Relaxed structures: AlN/In0.0625Al0.9375N on AlN(10−10)

Each layer is strained to the substrate's lattice, and an alloy is one quasirandom cell.

A superlattice of the two layers (Al62In2N64), relaxed in r2SCAN:
128
Lattice="9.94 0 0 0 6.204 0 0 0 21.6503" pbc="T T T"
N 0.634 1.535 0.917
Al 3.707 1.55 0.879
N 5.601 1.549 0.878
Al 8.676 1.545 0.887
N 0.634 4.669 0.917
Al 3.707 4.654 0.879
N 5.601 4.655 0.878
Al 8.676 4.659 0.887
Al 1.225 0 1.811
N 3.122 0 1.782
Al 6.189 0 1.781
N 8.083 0 1.788
Al 1.219 3.102 1.788
N 3.118 3.102 1.777
Al 6.191 3.102 1.774
N 8.09 3.102 1.777
N 0.632 0 3.589
Al 3.71 0 3.575
N 5.604 0 3.574
Al 8.675 0 3.578
N 0.634 3.102 3.579
Al 3.707 3.102 3.572
N 5.604 3.102 3.57
Al 8.675 3.102 3.574
Al 1.222 1.551 4.472
N 3.121 1.551 4.472
Al 6.191 1.551 4.471
N 8.087 1.552 4.471
Al 1.222 4.653 4.472
N 3.121 4.653 4.472
Al 6.191 4.653 4.471
N 8.087 4.652 4.471
N 0.633 1.548 6.257
Al 3.709 1.55 6.266
N 5.604 1.55 6.265
Al 8.675 1.551 6.264
N 0.633 4.656 6.257
Al 3.709 4.654 6.266
N 5.604 4.654 6.265
Al 8.675 4.653 6.264
Al 1.224 3.102 7.135
Al 1.221 0 7.158
N 3.12 0 7.169
Al 6.191 0 7.167
N 8.089 0 7.164
N 3.122 3.102 7.162
Al 6.189 3.102 7.162
N 8.084 3.102 7.157
N 0.634 3.102 8.902
Al 8.678 3.102 8.947
N 0.639 0 8.952
Al 3.705 0 8.967
N 5.6 0 8.962
Al 8.678 0 8.959
Al 3.706 3.102 8.958
N 5.599 3.102 8.955
Al 1.219 1.575 9.819
N 8.081 1.554 9.846
Al 1.219 4.629 9.819
N 8.081 4.65 9.846
N 3.124 1.553 9.874
Al 6.196 1.554 9.852
Al 6.196 4.65 9.852
N 3.124 4.651 9.874
Al 8.637 1.573 11.65
N 0.565 1.687 11.553
N 0.565 4.517 11.553
Al 8.637 4.631 11.65
Al 3.766 1.57 11.658
N 5.649 1.565 11.657
Al 3.766 4.633 11.658
N 5.649 4.639 11.657
Al 1.218 3.102 12.55
In 1.236 0 12.553
N 3.348 0 12.583
Al 6.192 0 12.576
N 8.106 0 12.575
N 3.127 3.102 12.575
Al 6.203 3.102 12.59
N 8.078 3.102 12.598
Al 3.764 0 14.409
N 5.648 0 14.396
Al 8.64 0 14.405
N 0.654 3.102 14.371
Al 3.701 3.102 14.386
N 5.594 3.102 14.383
Al 8.683 3.102 14.386
N 0.571 0 14.518
Al 1.219 1.545 15.304
N 3.129 1.547 15.304
Al 6.203 1.56 15.293
N 8.079 1.565 15.295
Al 6.203 4.644 15.293
N 8.079 4.639 15.295
Al 1.219 4.659 15.304
N 3.129 4.657 15.304
N 0.571 1.439 17.039
N 0.571 4.765 17.039
Al 3.763 1.535 17.095
N 5.647 1.541 17.095
Al 8.641 1.536 17.099
Al 3.763 4.669 17.095
N 5.647 4.663 17.095
Al 8.641 4.668 17.099
Al 1.217 0 18.006
N 3.126 0 18.008
Al 6.203 0 18.023
N 8.078 0 18.037
N 3.347 3.102 18.026
Al 6.192 3.102 18.021
N 8.106 3.102 18.034
In 1.236 3.102 18.078
N 0.647 0 19.825
Al 3.701 0 19.816
N 5.595 0 19.816
Al 8.679 0 19.826
N 5.653 3.102 19.841
Al 3.769 3.102 19.85
Al 8.63 3.102 19.867
N 0.559 3.102 20.049
Al 6.196 1.537 20.736
N 8.08 1.532 20.745
N 3.123 1.554 20.728
N 3.123 4.65 20.728
Al 6.196 4.667 20.736
N 8.08 4.672 20.745
Al 1.22 1.533 20.786
Al 1.22 4.671 20.786
